Computed properties of Li2ZnGeO4 (I-42m)

Li2ZnGeO4 was derived from Li2ZnSiS4 (I-4; itself a constructed crystal) by replacing Si by Ge, then rearranging the Li and Zn atoms into a pattern of space group I-42m, then replacing S by O.

Method
The geometry is from HSE06 (VASP, 520 eV cutoff) under symmetry constraints. Values from r2SCAN (VASP) and the machine-learned potential SevenNet-l3i5 follow a separate relaxation.

Computing times, on virtual CPUs of a shared AMD EPYC server
Method | k-points | One run
HSE06 (VASP) | 4×4×4 | 9.1 min on 16 CPUs
r2SCAN (VASP) | 8×8×8 | 4.2 min on 8 CPUs
mBJ (VASP) | 8×8×8 | 6.2 min on 1 CPU
OFR2 (VASP) | 8×8×8 | 3.4 min on 2 CPUs
SevenNet-l3i5 | n/a | under 1 s on 1 CPU
One run is the wall time to compute the 8-atom cell from scratch, at fixed geometry with those k-points, plus any analysis of its bands, orbitals and charges, which differs between methods. Semilocal runs correct the energies, forces and stresses of HSE06 (VASP) for a coarse k-mesh, and a single run's time leaves them out.

The HSE06 k-mesh is coarse, which can put its gap about 0.05 eV off.

Structure
The crystal is tetragonal (I-42m). Its primitive cell in POSCAR format:
Li2ZnGeO4
1.0
-2.2088 2.2084 4.4078
2.2088 -2.2084 4.4078
2.2084 2.2088 -4.4078
Li Zn Ge O
2 1 1 4
Direct
0.9999 0.9999 0
0.4999 0.4999 0
0.2499 0.7499 0.5
0.7499 0.2499 0.5
0.4044 0.9044 0.0432
0.0954 0.1387 0.5
0.8612 0.3612 0.9568
0.6387 0.5954 0.5

Properties
Property | Method and value
Band gap (eV) | HSE06 gives 4.91, r2SCAN gives 3.64
Formation energy (eV/atom) | HSE06 gives −1.972, r2SCAN gives −2.069, SevenNet-l3i5 gives −1.862
Volume per atom (Å³) | HSE06 gives 10.75, r2SCAN gives 10.64, SevenNet-l3i5 gives 11.18
Bulk modulus (GPa) | SevenNet-l3i5 gives 90
Harmonic-mean electron mass (m_e) | HSE06 gives 0.390, r2SCAN gives 0.388
Harmonic-mean hole mass (m_e) | HSE06 gives 1.75, r2SCAN gives 1.67

In HSE06 the gap is direct; the valence edge is mainly O p; the conduction edge is mainly O s and Zn s.

Stability
At 0 K, SevenNet-l3i5 finds no imaginary vibration in a supercell of 64 atoms.